Relaxed surfaces of Ti3Al2Si4 (Amm2)

Miller indices refer to the conventional cell with roughly a = 3.6 Å, b = 10.9 Å, c = 13.3 Å. A slab's termination, or an adsorbate's site, needn't be the most stable one. Unless it was free, the lattice is the bulk crystal's, which may come from another functional.

A (001) slab (8 Al, 16 Si and 12 Ti atoms), relaxed in RPBE with the first 18 atoms held:
36
Lattice="3.6499 0 0 0 11.0683 0 0 0 26.7112" pbc="T T F"
Al 0 0 6.225
Si 0 3.744 6.287
Si 0 7.324 6.287
Ti 1.825 2.023 6.571
Ti 1.825 5.534 6.619
Ti 1.825 9.046 6.571
Si 1.825 0 8.513
Al 0 1.854 8.618
Al 0 9.214 8.618
Si 1.825 3.699 8.692
Al 0 5.534 8.716
Si 1.825 7.369 8.692
Ti 0 0 10.698
Ti 0 3.673 10.77
Ti 0 7.395 10.77
Si 1.825 1.81 11.192
Si 1.825 9.258 11.192
Si 1.825 5.534 11.341
Si 0 1.796 12.858
Si 0 9.272 12.858
Al 0 5.534 13.117
Ti 1.825 3.558 13.326
Ti 1.825 7.511 13.326
Ti 1.825 0 13.359
Al 0 3.668 15.414
Si 1.825 5.534 15.389
Al 0 7.4 15.414
Al 0 0 15.452
Si 1.825 1.831 15.474
Si 1.825 9.237 15.474
Ti 0 1.851 17.539
Ti 0 5.534 17.498
Ti 0 9.218 17.539
Si 1.825 0 17.805
Si 1.825 3.695 17.781
Si 1.825 7.373 17.781

A (001) slab with H added as an adsorbate (16 Al, 1 H, 32 Si and 24 Ti atoms), relaxed in RPBE with the first 36 atoms held:
73
Lattice="7.2997 0 0 0 11.0683 0 0 0 26.7112" pbc="T T F"
Si 1.825 0 6.393
Si 5.475 0 6.393
Si 1.825 3.696 6.418
Si 5.475 3.696 6.418
Si 1.825 7.372 6.418
Si 5.475 7.372 6.418
Ti 0 1.852 6.659
Ti 3.65 1.852 6.659
Ti 0 5.534 6.711
Ti 3.65 5.534 6.711
Ti 0 9.216 6.659
Ti 3.65 9.216 6.659
Al 0 0 8.746
Al 3.65 0 8.746
Si 1.825 1.831 8.725
Si 5.475 1.831 8.725
Si 1.825 9.237 8.725
Si 5.475 9.237 8.725
Al 0 3.666 8.791
Al 3.65 3.666 8.791
Si 1.825 5.534 8.821
Si 5.475 5.534 8.821
Al 0 7.402 8.791
Al 3.65 7.402 8.791
Ti 1.825 0 10.839
Ti 5.475 0 10.839
Ti 1.825 3.549 10.879
Ti 5.475 3.549 10.879
Ti 1.825 7.52 10.879
Ti 5.475 7.52 10.879
Al 0 5.534 11.088
Al 3.65 5.534 11.088
Si 0 1.788 11.341
Si 3.65 1.788 11.341
Si 0 9.28 11.341
Si 3.65 9.28 11.341
Si 1.825 5.534 12.866
Si 5.475 5.534 12.858
Si 1.825 1.81 13.011
Si 5.475 1.813 13.013
Si 1.825 9.258 13.011
Si 5.475 9.256 13.013
Ti 0 3.669 13.419
Ti 3.649 3.669 13.419
Ti 0 7.399 13.419
Ti 3.649 7.399 13.419
Ti 0 0 13.511
Ti 3.65 0 13.511
Si 1.825 3.698 15.506
Si 5.475 3.701 15.498
Al 0.001 5.534 15.476
Al 3.649 5.534 15.476
Si 1.825 7.37 15.506
Si 5.475 7.368 15.498
Si 1.825 0 15.628
Si 5.475 0 15.642
Al 0 1.863 15.575
Al 3.649 1.863 15.575
Al 0 9.206 15.575
Al 3.649 9.206 15.575
Ti 1.825 1.952 17.65
Ti 5.475 2.04 17.626
Ti 1.825 5.534 17.575
Ti 5.475 5.534 17.578
Ti 5.475 9.029 17.626
Ti 1.825 9.116 17.65
Al 3.76 0 17.908
Al 7.19 0 17.908
Si 0.017 3.736 17.899
Si 3.633 3.736 17.899
Si 0.017 7.333 17.899
Si 3.633 7.333 17.899
H 1.825 0 18.504

A (001) slab with H added as an adsorbate (16 Al, 1 H, 32 Si and 24 Ti atoms), relaxed in RPBE with the first 36 atoms held:
73
Lattice="7.2997 0 0 0 11.0683 0 0 0 26.7112" pbc="T T F"
Si 1.825 0 6.393
Si 5.475 0 6.393
Si 1.825 3.696 6.418
Si 5.475 3.696 6.418
Si 1.825 7.372 6.418
Si 5.475 7.372 6.418
Ti 0 1.852 6.659
Ti 3.65 1.852 6.659
Ti 0 5.534 6.711
Ti 3.65 5.534 6.711
Ti 0 9.216 6.659
Ti 3.65 9.216 6.659
Al 0 0 8.746
Al 3.65 0 8.746
Si 1.825 1.831 8.725
Si 5.475 1.831 8.725
Si 1.825 9.237 8.725
Si 5.475 9.237 8.725
Al 0 3.666 8.791
Al 3.65 3.666 8.791
Si 1.825 5.534 8.821
Si 5.475 5.534 8.821
Al 0 7.402 8.791
Al 3.65 7.402 8.791
Ti 1.825 0 10.839
Ti 5.475 0 10.839
Ti 1.825 3.549 10.879
Ti 5.475 3.549 10.879
Ti 1.825 7.52 10.879
Ti 5.475 7.52 10.879
Al 0 5.534 11.088
Al 3.65 5.534 11.088
Si 0 1.788 11.341
Si 3.65 1.788 11.341
Si 0 9.28 11.341
Si 3.65 9.28 11.341
Si 1.827 5.533 12.86
Si 5.472 5.533 12.86
Si 1.824 1.807 13.015
Si 5.475 1.807 13.015
Si 1.826 9.26 13.015
Si 5.474 9.26 13.015
Ti 0 3.67 13.413
Ti 3.65 3.659 13.426
Ti 0 7.397 13.412
Ti 3.65 7.402 13.414
Ti 0 0 13.51
Ti 3.65 0.004 13.516
Si 1.829 3.7 15.497
Si 5.471 3.7 15.497
Al 0 5.541 15.459
Al 3.65 5.534 15.466
Si 1.833 7.372 15.494
Si 5.467 7.372 15.494
Al 3.65 1.846 15.6
Al 0 1.861 15.552
Al 0 9.199 15.566
Al 3.65 9.224 15.58
Si 1.814 0.002 15.703
Si 5.486 0.002 15.703
Ti 1.847 5.552 17.565
Ti 5.453 5.552 17.565
Ti 1.823 9.05 17.625
Ti 5.476 9.05 17.625
Ti 1.765 2.028 17.657
Ti 5.535 2.028 17.657
Si 0 3.845 17.773
Si 3.65 3.729 17.929
Si 0 7.325 17.922
Si 3.65 7.339 17.89
Al 3.65 0.02 17.995
Al 0 10.98 17.981
H 0 1.61 18.63

A (001) slab with H added as an adsorbate (16 Al, 1 H, 32 Si and 24 Ti atoms), relaxed in RPBE with the first 36 atoms held:
73
Lattice="7.2997 0 0 0 11.0683 0 0 0 26.7112" pbc="T T F"
Al 0 0 6.225
Al 3.65 0 6.225
Si 0 3.744 6.287
Si 3.65 3.744 6.287
Si 0 7.324 6.287
Si 3.65 7.324 6.287
Ti 1.825 2.023 6.571
Ti 5.475 2.023 6.571
Ti 1.825 5.534 6.619
Ti 5.475 5.534 6.619
Ti 1.825 9.046 6.571
Ti 5.475 9.046 6.571
Si 1.825 0 8.513
Si 5.475 0 8.513
Al 0 1.854 8.618
Al 3.65 1.854 8.618
Al 0 9.214 8.618
Al 3.65 9.214 8.618
Si 1.825 3.699 8.692
Si 5.475 3.699 8.692
Al 0 5.534 8.716
Al 3.65 5.534 8.716
Si 1.825 7.369 8.692
Si 5.475 7.369 8.692
Ti 0 0 10.698
Ti 3.65 0 10.698
Ti 0 3.673 10.77
Ti 3.65 3.673 10.77
Ti 0 7.395 10.77
Ti 3.65 7.395 10.77
Si 1.825 1.81 11.192
Si 5.475 1.81 11.192
Si 1.825 9.258 11.192
Si 5.475 9.258 11.192
Si 1.825 5.534 11.341
Si 5.475 5.534 11.341
Si 3.652 1.796 12.861
Si 7.298 1.796 12.861
Si 0.004 9.272 12.858
Si 3.646 9.272 12.858
Al -0.001 5.535 13.128
Al 3.651 5.535 13.128
Ti 1.825 3.557 13.307
Ti 5.475 3.557 13.322
Ti 1.825 7.504 13.329
Ti 5.475 7.518 13.312
Ti 5.475 11.061 13.338
Ti 1.825 0.009 13.353
Al 3.655 0.005 15.443
Al 7.295 0.005 15.443
Al 0.011 3.673 15.42
Al 3.639 3.673 15.42
Si 1.825 5.547 15.421
Si 5.475 5.538 15.383
Al 3.658 7.405 15.411
Al 7.292 7.405 15.411
Si 1.825 1.832 15.489
Si 5.475 1.838 15.466
Si 1.825 9.24 15.472
Si 5.475 9.243 15.48
Ti 0.013 1.863 17.536
Ti 3.637 1.863 17.536
Ti 0.012 5.536 17.499
Ti 3.638 5.536 17.499
Ti 3.656 9.225 17.533
Ti 7.294 9.225 17.533
Si 5.475 3.701 17.68
Si 1.825 7.383 17.744
Si 1.825 0.012 17.756
Si 5.475 0.021 17.838
Si 5.475 7.367 17.821
Si 1.825 3.707 18.406
H 1.825 3.707 19.944
